Relaxed structures: amorphous SiO2/HfO2 with an oxide layer of 75% C and 25% Ge

Each slab has the added oxide between SiO2 below and HfO2 above. Learned potentials melted, quenched and relaxed it. DFT then relaxed only its middle, for up to 12 steps.

A slab (C6Ge2Hf24O112Si24), relaxed in r2SCAN:
168
Lattice="10.5 0 0 0 10.5 0 0 0 30" pbc="T T F"
O 4.976 3.59 5.275
O 7.311 4.863 5.327
O 5.118 6.359 5.335
O 6.064 8.851 5.387
O 5.819 0.955 5.476
O 8.28 0.032 5.608
O 8.697 2.614 5.581
O 0.345 1.408 5.654
O 3.318 1.573 5.753
Si 5.746 4.946 5.792
Si 4.845 2.131 6.027
O 3.46 8.271 5.99
Si 6.719 10.214 6.012
Si 8.514 4.124 6.139
O 9.864 5.05 6.085
Si 5.002 7.804 6.065
Si 9.296 1.217 6.157
Si 1.825 1.175 6.331
O 1.703 10.051 6.337
O 1.164 7.209 6.542
Si 2.095 8.552 6.817
Si 0.31 5.913 7.116
O 5.679 4.941 7.424
O 5.481 2.404 7.537
O 1.847 2.175 7.619
O 7.958 3.794 7.636
O 6.62 9.999 7.649
O 5.318 7.782 7.665
O 9.252 0.925 7.787
O 1.253 4.799 7.849
Si 6.4 3.652 8.108
O 9.771 6.56 8.142
O 2.117 8.838 8.416
Si 1.799 3.466 8.598
Si 5.643 9.071 8.598
O 8.858 8.914 8.816
O 4.357 10.012 8.916
Si 8.894 0.025 9.102
O 3.228 3.901 9.296
Si 9.405 7.492 9.378
Si 2.892 9.708 9.561
O 6.538 3.646 9.682
O 0.909 2.873 9.841
O 7.586 0.539 9.953
O 6.05 8.434 10.032
O 2.375 0.639 10.149
O 10.104 0.157 10.184
O 8.27 6.676 10.183
O 0.162 7.663 10.394
O 2.894 8.602 10.712
Si 1.69 1.92 10.93
Si 3.479 4.242 10.895
O 3.06 5.809 11.106
Si 6.472 3.743 11.278
O 4.957 4.213 11.543
Si 7.227 0.729 11.551
O 2.709 2.993 11.634
Si 3.078 7.337 11.693
Si 5.921 8.473 11.66
Si 10.103 0.193 11.809
O 6.718 2.241 11.834
Si 8.085 6.391 11.762
O 7.5 4.869 11.889
Si 0.222 7.712 12.021
O 6.178 10.055 12.016
O 0.722 1.337 12.112
O 7.082 7.54 12.314
O 4.56 7.756 12.275
O 8.63 0.566 12.358
O 9.527 6.686 12.505
O 10.451 9.254 12.459
O 1.701 7.341 12.581
O 3.426 5.463 14.332
C 4.584 5.475 14.465
O 5.748 5.513 14.527
O 1.955 2.378 14.592
C 0.819 2.141 14.778
O 0.123 5.43 14.891
O 10.173 1.937 14.972
O 5.401 1.071 15.123
O 3.573 10.204 15.365
O 0.472 8.777 15.534
C 4.566 0.476 15.791
C 9.921 9.206 15.778
C 10.431 4.994 15.926
O 7.813 6.761 15.959
O 8.874 9.624 16.028
C 6.885 7.285 16.413
O 3.001 7.556 16.627
O 5.938 7.88 16.804
O 10.202 4.517 16.957
O 4.473 0.398 17.081
O 4.437 4.793 17.172
Hf 2.763 9.564 17.152
O 1.257 0.359 17.349
Ge 3.262 6.055 17.433
O 1.847 5.511 18.448
O 6.564 2.582 18.704
O 1.577 8.693 18.764
Hf 0.201 0.934 18.934
O 9.418 2.614 18.852
O 1.395 2.657 18.893
O 6.644 6.143 18.877
O 4.012 9.457 18.9
O 6.621 9.596 18.875
Hf 5.353 0.861 19.042
O 4.112 2.561 18.973
Hf 5.418 4.253 19.015
O 9.817 6.375 19.046
O 4.068 6.504 18.994
O 9.642 9.478 19.049
Hf 0.255 4.299 19.204
Hf 5.579 7.898 19.329
Ge 0.113 7.956 19.567
O 1.64 0.632 20.347
Hf 8.002 2.582 20.331
Hf 2.761 2.501 20.391
Hf 8.064 6.091 20.38
Hf 8.055 9.681 20.41
O 6.858 0.888 20.549
O 6.916 4.333 20.531
Hf 2.748 5.998 20.473
Hf 2.724 9.4 20.462
O 4.177 4.41 20.74
O 6.968 7.861 20.743
O 4.136 0.758 20.798
O 9.388 0.87 20.826
O 1.594 4.346 20.754
O 9.404 4.374 20.801
O 1.483 7.599 20.834
O 4.187 7.892 20.937
O 9.396 7.902 20.941
O 3.004 2.589 22.538
O 8.255 2.585 22.537
O 3.006 6.082 22.532
O 8.254 6.087 22.532
O 3.004 9.599 22.53
O 8.252 9.598 22.528
O 0.279 2.587 22.736
O 5.529 2.584 22.726
O 0.276 6.085 22.729
O 5.528 6.08 22.733
O 0.277 9.589 22.726
O 5.526 9.584 22.73
Hf 4.41 0.835 23.018
Hf 9.661 0.837 23.021
Hf 4.411 4.331 23.023
Hf 9.663 4.334 23.024
Hf 4.417 7.833 23.02
Hf 9.664 7.837 23.016
Hf 1.747 2.586 24.123
Hf 6.994 2.582 24.119
Hf 1.749 6.085 24.115
Hf 6.999 6.081 24.118
Hf 1.748 9.589 24.113
Hf 6.999 9.586 24.115
O 0.595 0.834 24.547
O 3.037 0.837 24.492
O 5.843 0.835 24.544
O 8.286 0.834 24.493
O 0.598 4.338 24.55
O 3.039 4.336 24.496
O 5.847 4.33 24.548
O 8.286 4.336 24.492
O 0.602 7.837 24.538
O 3.041 7.838 24.485
O 5.852 7.832 24.544
O 8.291 7.838 24.485

A slab (C6Ge2Hf24O112Si24), relaxed in r2SCAN:
168
Lattice="10.5 0 0 0 10.5 0 0 0 31" pbc="T T F"
O 4.485 0.013 5.188
O 4.401 7.62 5.25
O 4.502 2.638 5.734
O 2.312 8.982 5.828
Si 3.951 9.093 5.786
O 3.802 5.15 5.93
Si 5.057 1.201 6.185
O 6.688 1.162 6.349
Si 4.222 6.594 6.531
O 2.048 3.235 6.562
Si 3.596 3.694 6.578
O 0.42 6.954 6.965
Si 1.615 8.083 7.037
O 8.996 0.065 7.237
O 10.227 4.294 7.187
O 5.656 6.439 7.273
O 4.698 9.013 7.25
O 2.917 7.122 7.446
O 8.428 6.353 7.463
Si 7.608 0.792 7.666
O 4.47 0.941 7.702
Si 0.862 3.185 7.662
Si 9.959 5.845 7.704
O 0.477 1.61 7.845
O 0.916 9.347 7.838
Si 10.395 0.1 8.099
O 4.059 3.789 8.126
Si 6.963 6.134 8.165
Si 5.059 10.08 8.398
O 8.03 2.126 8.537
O 6.933 4.547 8.456
O 6.671 10.283 8.565
O 1.39 3.783 9.089
O 10.074 5.688 9.313
Si 7.427 3.24 9.501
Si 4.341 3.272 9.635
O 6.784 7.063 9.556
O 4.109 9.709 9.604
O 9.784 10.416 9.558
O 3.338 2.048 10.011
O 5.908 2.849 9.987
Si 0.925 5.092 9.998
O 1.738 6.508 10.189
O 8.693 2.982 10.673
O 3.964 4.466 10.697
Si 9.529 9.65 10.948
Si 6.83 7.827 11.02
O 8.236 8.67 11.061
O 0.411 8.804 11.11
Si 4.05 9.398 11.177
O 0.972 1.775 11.325
Si 2.632 1.664 11.433
Si 1.525 7.659 11.351
O 5.592 8.868 11.417
O 0.707 4.561 11.508
O 3.021 8.223 11.543
Si 9.794 2.018 11.617
O 3.335 0.222 11.833
O 9.279 0.47 11.871
O 6.741 6.718 12.21
Si 3.892 4.216 12.315
O 3.291 2.705 12.523
O 0.995 6.929 12.694
O 5.369 4.537 12.896
Si 1.182 5.341 12.879
O 6.133 1.562 13.033
O 2.781 5.141 13.042
O 9.678 2.656 13.087
O 8.092 4.747 13.143
Si 6.657 5.477 13.245
C 5.618 0.769 13.706
Si 9.296 3.979 13.92
O 0.19 4.839 14.041
O 5.106 10.468 14.376
O 1.863 0.098 14.563
O 6.383 5.829 14.834
O 9.528 9.733 15.147
C 8.722 0.052 15.252
O 7.879 0.864 15.341
O 8.816 3.627 15.395
C 2.32 10.094 15.508
O 2.994 4.63 15.752
C 7.238 5.89 15.888
O 8.24 6.559 15.873
C 2.965 3.506 16.039
O 0.701 7.248 16.069
O 2.924 2.374 16.315
O 2.771 9.586 16.448
C 0.495 6.229 16.576
O 6.84 5.121 16.898
Hf 8.202 2.821 17.045
O 0.34 5.183 17.097
O 6.215 2.472 17.16
O 9.611 1.5 17.359
O 5.878 10.222 17.57
O 5.319 7.297 17.666
Ge 5.742 1.312 18.353
O 3.958 4.218 18.403
Hf 5.456 5.436 18.468
Ge 5.641 8.758 18.482
O 8.83 3.698 18.744
O 0.97 3.178 18.818
Hf 0.025 1.378 19.073
O 9.826 9.895 19.147
O 1.896 0.806 19.217
O 10.013 6.712 19.183
O 7.322 1.413 19.27
O 4.317 1.56 19.301
Hf 10.445 4.824 19.536
Hf 2.857 3.091 19.612
O 6.983 8.541 19.665
O 2.123 8.378 19.773
O 4.569 9.219 19.796
O 6.539 4.561 19.975
O 1.904 5.123 20.103
Hf 0.141 8.273 20.112
O 4.635 6.34 20.189
Hf 8.134 10.133 20.347
Hf 2.945 10.24 20.523
Hf 7.862 3.013 20.577
O 9.316 1.338 20.931
Hf 2.743 6.766 20.951
O 9.567 4.073 21.206
O 3.794 3.603 21.341
O 6.484 0.004 21.399
O 1.402 2.216 21.526
Hf 5.688 8.558 21.547
O 9.181 8.857 21.493
Hf 5.334 4.895 21.655
O 0.875 7.113 21.688
O 6.439 2.696 21.838
O 1.336 9.973 21.856
O 3.806 0.82 22.057
O 3.701 8.653 22.106
O 6.337 6.819 22.203
O 9.045 6.183 22.524
O 3.57 6.005 22.664
Hf 0.174 0.992 22.768
Hf 2.798 2.672 22.969
Hf 5.572 1.003 23.121
Hf 10.185 4.565 23.243
Hf 10.092 7.878 23.265
O 6.205 4.645 23.392
O 6.311 9.375 23.397
O 1.766 4.245 23.541
O 9.859 2.579 23.823
Hf 2.67 9.654 23.776
O 1.917 1.082 23.949
Hf 7.532 6.197 23.858
O 9.818 9.911 23.919
O 7.339 1.286 24.114
O 4.551 2.706 24.051
O 1.384 8.209 24.08
O 0.297 6.12 24.328
Hf 2.389 6.278 24.332
O 8.474 7.877 24.475
O 8.595 4.619 24.564
O 4.386 10.397 24.6
O 3.506 8.011 25.032
Hf 5.425 8.462 25.014
Hf 8.107 10.035 25.034
Hf 5.193 4.419 25.074
Hf 8.232 2.662 25.249
O 5.991 6.49 25.184
O 3.439 5.151 25.576
O 6.577 3.421 26.048
O 8.83 1.006 26.153
O 6.665 9.343 26.204

A slab (C6Ge2Hf24O112Si24), relaxed in r2SCAN:
168
Lattice="10.5 0 0 0 10.5 0 0 0 30" pbc="T T F"
O 0.985 2.749 5.214
O 1.237 5.369 5.341
O 4.037 5.784 5.412
O 2.121 0.061 5.588
O 10.129 0.573 5.589
O 2.299 7.861 5.566
O 9.185 4.072 5.797
Si 1.067 1.28 5.923
Si 0.334 4.105 5.912
O 6.572 4.59 5.9
Si 2.515 6.272 5.889
O 8.583 8.67 5.894
O 7.373 2.01 5.976
O 6.233 7.219 5.96
Si 5.492 5.781 6.226
Si 7.741 3.559 6.428
O 6.373 9.893 6.433
Si 1.964 9.177 6.463
Si 9.562 9.841 6.502
Si 7.108 8.425 6.593
Si 7.122 0.737 6.991
O 0.416 9.106 7.013
O 8.574 0.166 7.519
O 1.441 1.63 7.492
O 0.587 4.054 7.512
O 2.531 6.176 7.507
O 5.068 5.57 7.786
O 2.905 9.26 7.789
O 7.752 3.458 8.084
O 3.155 3.699 8.057
O 6.284 1.317 8.248
Si 1.657 3.068 8.229
O 7.347 8.009 8.152
Si 3.575 5.255 8.341
Si 7.282 2.37 9.157
Si 2.195 9.658 9.228
O 0.878 2.994 9.624
Si 7.099 7.592 9.695
O 2.649 0.557 9.909
O 1.221 8.696 9.871
O 8.623 1.885 10.006
O 3.491 5.213 9.986
O 6.638 6.057 10.007
O 6.516 3.397 10.098
O 8.884 4.963 10.335
O 8.497 7.91 10.45
O 5.929 8.444 10.462
Ge 10.105 2.54 10.747
Si 7.276 4.724 10.673
Si 2.125 1.366 11.295
O 2.603 2.913 11.323
O 0.506 1.22 11.448
Si 3.462 4.29 11.366
Si 9.825 5.342 11.65
O 0.671 6.285 11.628
O 4.867 3.689 11.817
O 10.19 3.789 12.019
Si 8.696 7.901 12.062
Si 5.796 8.355 12.094
O 7.199 4.431 12.27
O 2.361 8.432 12.263
O 10.104 8.598 12.442
O 8.867 6.338 12.547
Si 0.948 7.654 12.519
O 2.76 0.593 12.551
O 3.116 5.313 12.599
O 5.181 6.952 12.603
O 4.794 9.509 12.577
O 7.319 8.5 12.696
Si 5.932 3.715 13.033
Si 3.234 9.629 12.985
Si 4.31 5.942 13.53
O 6.089 2.263 13.652
O 5.32 4.806 14.091
O 1.045 7.282 14.145
O 0.322 2.901 14.649
O 2.992 9.402 14.57
C 6.699 1.609 14.826
O 3.693 6.659 14.84
O 7.852 1.958 15.034
Ge 2.44 7.823 15.08
O 8.942 5.235 15.215
O 0.054 10.487 15.323
O 5.929 0.835 15.415
O 7.811 9.294 15.432
C 10.222 2.822 15.623
C 9.154 6.168 15.844
C 6.855 8.932 15.974
C 10.38 9.985 16.339
O 9.36 7.121 16.495
O 5.949 8.425 16.534
O 9.665 2.764 16.656
O 2.969 2.904 16.715
O 2.128 7.986 16.744
O 5.199 3.353 16.924
C 3.97 3.51 17.173
O 10.223 9.49 17.394
O 3.668 4.275 18.24
O 7.745 3.899 18.522
O 7.739 1.397 18.566
O 0.644 1.454 18.593
O 0.623 4.019 18.568
O 7.594 6.639 18.604
O 4.263 6.717 18.592
Hf 2.604 7.893 18.641
O 7.618 9.135 18.571
O 4.251 9.227 18.575
Hf 6.106 2.611 18.701
O 0.62 6.974 18.739
O 4.163 1.66 18.774
Hf 9.244 7.839 18.838
Hf 2.272 2.751 18.868
Hf 9.425 2.799 18.906
Hf 5.901 8.035 18.944
O 2.167 9.485 19.848
Hf 4.155 0.132 20.043
Hf 7.674 0.052 20.065
O 5.785 4.14 20.052
Hf 7.602 5.266 20.076
Hf 0.668 5.403 20.083
Hf 4.123 5.355 20.09
O 9.57 9.426 20.08
Hf 0.639 0.203 20.163
O 2.413 4.171 20.356
O 9.41 4.22 20.375
O 5.916 9.444 20.407
O 5.994 1.439 20.495
O 2.46 6.715 20.508
O 9.307 6.721 20.541
O 2.365 1.452 20.576
O 9.386 1.49 20.56
O 5.898 6.684 20.57
O 0.643 0.303 22.215
O 4.152 0.307 22.213
O 7.653 0.306 22.209
O 0.641 5.555 22.217
O 4.15 5.56 22.213
O 7.648 5.559 22.22
O 0.646 2.828 22.415
O 4.148 2.831 22.405
O 7.647 2.834 22.407
O 0.656 8.08 22.412
O 4.155 8.083 22.404
O 7.658 8.081 22.412
Hf 2.398 1.716 22.701
Hf 5.9 1.716 22.694
Hf 9.395 1.713 22.698
Hf 2.405 6.967 22.699
Hf 5.904 6.966 22.7
Hf 9.405 6.964 22.705
Hf 0.646 4.299 23.8
Hf 4.15 4.301 23.794
Hf 7.647 4.299 23.8
Hf 0.656 9.549 23.801
Hf 4.157 9.549 23.795
Hf 7.658 9.552 23.796
O 2.401 0.34 24.169
O 5.909 0.34 24.164
O 9.399 0.338 24.17
O 5.896 3.15 24.223
O 9.393 3.147 24.227
O 2.401 3.151 24.225
O 2.397 5.591 24.166
O 5.896 5.592 24.172
O 9.399 5.588 24.177
O 2.411 8.399 24.227
O 5.904 8.399 24.225
O 9.409 8.396 24.233

A slab (C6Ge2Hf24O112Si24), relaxed in r2SCAN:
168
Lattice="10.5 0 0 0 10.5 0 0 0 30" pbc="T T F"
O 5.09 1.649 5.213
O 2.459 2.173 5.229
O 3.092 10.142 5.196
O 7.808 2.2 5.478
O 2.63 7.328 5.503
Si 3.602 1.123 5.699
O 6.095 4.151 5.74
O 10.441 2.784 5.793
Si 6.279 2.517 5.93
O 2.141 4.635 5.886
O 0.182 6.115 5.949
O 9.418 0.23 5.957
Si 3.26 8.761 6.046
Si 1.507 3.139 6.125
Si 9.194 1.832 6.255
Si 1.749 6.162 6.279
O 4.846 8.746 6.27
O 8.343 5.433 6.386
O 9.32 8.074 6.513
Si 6.777 5.261 6.73
O 6.265 6.781 6.685
O 7.219 9.412 6.808
Si 9.443 6.507 6.885
Si 8.832 9.543 6.909
Si 6.088 8.315 7.176
O 3.617 1.126 7.329
O 6.202 2.205 7.529
O 2.619 8.9 7.524
O 1.699 2.822 7.72
O 8.988 1.961 7.88
O 1.749 6.509 7.886
O 6.53 4.688 8.23
Si 3.077 2.262 8.357
O 9.324 9.931 8.408
O 4.138 3.494 8.457
O 9.465 6.393 8.516
Si 5.746 3.326 8.607
Si 2.61 7.685 8.598
O 5.972 8.357 8.808
O 3.969 6.852 8.912
Si 8.952 0.869 9.048
O 7.457 0.803 9.6
O 3.177 1.511 9.818
Si 5.083 7.542 9.839
O 1.708 8.356 9.809
Si 9.67 5.771 10.03
O 10.03 1.465 10.127
O 6.152 2.892 10.084
O 10.062 4.186 10.056
O 5.836 6.416 10.679
O 4.341 8.603 10.784
Si 6.989 1.635 10.942
Si 9.703 2.845 10.925
O 0.265 6.61 10.921
O 8.335 5.793 10.959
Si 0.862 8.11 11.197
O 7.598 8.289 11.209
Si 3.869 1.322 11.282
O 8.191 2.762 11.458
Si 7.182 6.743 11.506
O 5.459 1.2 11.593
O 10.068 9.039 11.739
O 7.882 0.38 11.928
O 3.218 0.042 12.055
O 3.161 2.591 12.1
O 0.359 2.884 12.146
Si 8.432 9.4 12.091
Si 3.59 8.968 12.153
O 2.118 8.217 12.303
Si 1.808 3.163 12.661
O 2.17 4.813 13.084
O 6.756 6.63 13.093
O 4.702 8.664 13.337
O 7.905 9.006 13.642
Ge 6.357 8.183 13.853
C 2.41 4.367 14.286
O 1.987 3.123 14.395
O 5.877 0.809 14.637
C 5.573 1.891 14.836
O 5.24 3.008 15.017
O 10.342 0.251 15.217
O 3.018 4.985 15.173
O 2.8 7.921 15.437
C 2.921 9.076 15.406
O 2.996 10.237 15.377
O 8.53 4.17 15.521
O 6.103 8.099 15.584
C 0.17 10.135 16.138
C 8.667 5.109 16.176
Hf 4.406 4.455 16.646
O 6.01 5.476 16.697
O 8.854 6.061 16.831
O 7.217 1.551 17.134
O 0.533 9.508 17.059
Hf 5.5 7.391 17.256
O 8.351 10.116 17.546
O 3.792 6.058 17.702
C 7.614 0.67 17.828
O 4.14 2.892 17.763
O 4.169 8.808 17.811
O 0.148 4.729 18.904
O 6.714 7.844 18.918
O 7.336 0.591 19.19
O 2.006 0.689 19.183
O 7.807 4.659 19.278
O 9.402 7.394 19.335
O 1.821 7.678 19.27
Hf 3.127 9.375 19.349
Hf 8.324 9.128 19.355
Hf 3.43 2.246 19.492
Ge 9.254 5.601 19.451
O 2.605 4.144 19.611
Hf 3.213 6.105 19.645
O 4.448 0.333 20.014
O 5.083 5.606 20.286
O 5.15 2.707 20.44
O 4.15 7.932 20.416
O 9.969 9.61 20.462
O 10.253 2.403 20.6
Hf 0.844 4.077 20.73
Hf 0.755 0.752 20.818
Hf 6.172 0.926 20.833
Hf 6.552 4.213 20.753
Hf 6.002 7.462 20.841
Hf 0.567 7.689 20.818
O 10.025 5.775 21.105
O 7.117 9.351 21.12
O 2.217 2.312 21.301
O 2.023 6.043 21.311
O 1.949 9.407 21.279
O 7.426 2.436 21.365
O 7.317 6.028 21.402
O 0.893 0.694 22.938
O 6.142 0.689 22.95
O 0.888 4.19 22.938
O 0.89 7.691 22.94
O 6.138 4.184 22.951
O 6.139 7.68 22.951
O 3.422 0.689 23.134
O 8.671 0.687 23.143
O 3.418 4.193 23.136
O 3.42 7.691 23.136
O 8.668 7.686 23.146
O 8.665 4.184 23.151
Hf 2.304 2.44 23.417
Hf 7.554 2.434 23.438
Hf 2.304 5.941 23.419
Hf 7.554 5.935 23.438
Hf 2.305 9.441 23.419
Hf 7.557 9.436 23.433
Hf 4.888 0.687 24.53
Hf 10.146 0.688 24.529
Hf 4.887 4.188 24.532
Hf 10.145 4.185 24.53
Hf 4.887 7.687 24.532
Hf 10.144 7.687 24.529
O 0.941 2.44 24.895
O 3.741 2.44 24.946
O 6.184 2.434 24.91
O 0.94 5.938 24.896
O 6.184 5.933 24.91
O 0.939 9.443 24.894
O 6.183 9.437 24.901
O 8.998 2.434 24.963
O 3.741 5.941 24.951
O 8.999 5.938 24.96
O 3.74 9.439 24.954
O 8.998 9.438 24.96

A slab (C6Ge2Hf24O112Si24), relaxed in r2SCAN:
168
Lattice="10.5 0 0 0 10.5 0 0 0 30" pbc="T T F"
O 4.387 8.602 5.227
O 2.157 7.042 5.367
O 7.006 9.18 5.392
O 1.742 9.541 5.445
O 4.971 0.527 5.637
O 9.665 8.575 5.655
Si 2.89 8.423 5.803
Si 5.517 9.542 5.944
O 10.315 5.756 6.047
O 5.868 2.868 6.082
O 2.182 4.626 6.107
O 10.125 0.453 6.175
O 7.888 6.806 6.151
Si 8.16 8.385 6.226
O 8.047 4.34 6.252
Si 1.388 6 6.345
Si 0.329 9.527 6.265
O 3.144 2.26 6.39
Si 4.702 1.822 6.549
O 0.4 2.81 6.566
Si 8.85 5.644 6.716
Si 1.938 3.24 6.87
Si 7.188 3.207 6.973
Si 9.874 1.693 7.147
O 8.286 2.009 7.129
O 5.208 6.151 7.273
O 3.113 8.473 7.42
O 5.635 9.435 7.557
O 8.072 8.752 7.82
O 0.643 9.047 7.803
O 1.496 6.551 7.876
O 4.987 1.571 8.141
O 8.966 5.626 8.339
C 4.695 6.164 8.314
Si 1.843 8.073 8.344
O 6.578 3.609 8.443
O 1.97 3.516 8.455
O 10.328 1.296 8.632
Si 6.776 9.222 8.684
Si 5.5 2.661 9.238
O 4.168 6.16 9.347
O 7.307 0.016 9.522
O 4.171 3.384 9.764
O 6.103 8.258 9.814
Si 2.602 3.057 9.861
Si 9.146 5.354 9.903
O 2.163 8.232 9.893
O 2.086 1.507 10.049
Si 0.494 1.112 10.069
O 8.665 3.879 10.346
O 0.188 5.518 10.396
O 6.098 2.035 10.576
O 8.315 6.546 10.613
O 0.146 10.119 10.585
Si 6.848 0.67 10.941
O 2.101 3.902 11.125
O 10.326 2.136 11.158
Si 2.555 7.954 11.444
Si 5.702 8.52 11.385
Si 1.247 5.176 11.574
O 4.143 8.175 11.686
O 5.87 10.11 11.673
O 2.226 6.423 11.812
O 8.027 1.049 11.95
Si 8.295 7.12 12.122
Si 0.053 9.505 12.097
O 9.412 8.332 12.195
O 6.79 7.72 12.31
Si 9.425 1.671 12.434
O 1.549 8.881 12.358
O 10.204 0.326 13.035
O 0.506 4.847 12.97
O 8.599 5.829 13.107
O 9.188 3.003 13.348
Si 9.553 4.591 13.632
O 2.488 2.364 14.152
C 2.708 3.457 14.478
O 5.968 6.441 14.644
C 3.269 9.879 14.723
O 2.929 4.557 14.781
O 10.11 8.025 14.805
C 5.879 5.41 15.177
O 9.632 4.728 15.255
O 2.299 10.02 15.287
O 5.801 4.373 15.697
C 0.309 7.862 15.702
O 6.095 10.482 16.092
Ge 9.709 3.5 16.51
O 8.266 2.551 16.64
O 1.058 7.688 16.583
O 4.908 1.769 16.707
O 0.776 2.816 16.712
O 4.73 7.975 16.716
O 7.817 8.073 16.719
Ge 6.252 8.758 16.71
C 5.81 0.942 16.919
O 6.467 1.023 18.065
O 9.541 3.998 18.303
O 2.774 1.242 18.466
O 2.84 3.756 18.52
O 2.705 6.488 18.513
O 9.817 6.558 18.507
O 6.215 9.049 18.522
O 9.807 1.407 18.629
O 6.218 3.61 18.627
O 6.287 6.534 18.567
O 2.73 8.976 18.595
O 9.829 9.043 18.605
Hf 1.143 2.393 18.69
Hf 8.014 2.488 18.708
Hf 4.424 2.538 18.759
Hf 4.402 7.627 18.761
Hf 8.127 7.672 18.771
Hf 1.028 7.713 18.91
Hf 2.745 5.103 20.037
Hf 6.273 5.107 20.023
Hf 9.763 5.133 20.03
Hf 2.799 10.352 20.02
Hf 9.776 10.421 20.036
O 4.642 0.999 20.098
Hf 6.283 10.293 20.095
O 7.899 0.994 20.17
O 1.068 0.946 20.283
O 4.496 6.18 20.278
O 8.041 6.213 20.3
O 0.955 3.695 20.366
O 1.006 6.251 20.363
O 4.472 3.685 20.511
O 8.099 3.692 20.455
O 4.536 8.932 20.481
O 7.985 8.939 20.47
O 1.037 8.961 20.537
O 2.765 4.839 22.16
O 6.267 4.836 22.159
O 9.765 4.838 22.159
O 2.772 10.085 22.155
O 6.267 10.088 22.158
O 9.773 10.09 22.154
O 2.769 2.311 22.346
O 6.27 7.558 22.347
O 6.264 2.31 22.35
O 9.766 2.313 22.352
O 2.766 7.56 22.356
O 9.763 7.562 22.353
Hf 1.017 3.428 22.639
Hf 4.515 3.43 22.641
Hf 8.015 3.428 22.641
Hf 1.016 8.676 22.638
Hf 4.519 8.676 22.64
Hf 8.016 8.678 22.638
Hf 2.769 0.84 23.737
Hf 6.265 0.843 23.741
Hf 9.768 0.841 23.739
Hf 2.763 6.09 23.746
Hf 6.267 6.092 23.743
Hf 9.761 6.09 23.744
O 1.014 4.794 24.114
O 4.513 4.798 24.116
O 8.014 4.798 24.114
O 1.021 10.045 24.11
O 4.52 10.047 24.112
O 8.02 10.051 24.106
O 1.02 1.986 24.162
O 4.514 1.991 24.169
O 8.014 1.991 24.168
O 1.01 7.237 24.168
O 4.519 7.239 24.166
O 8.012 7.242 24.173
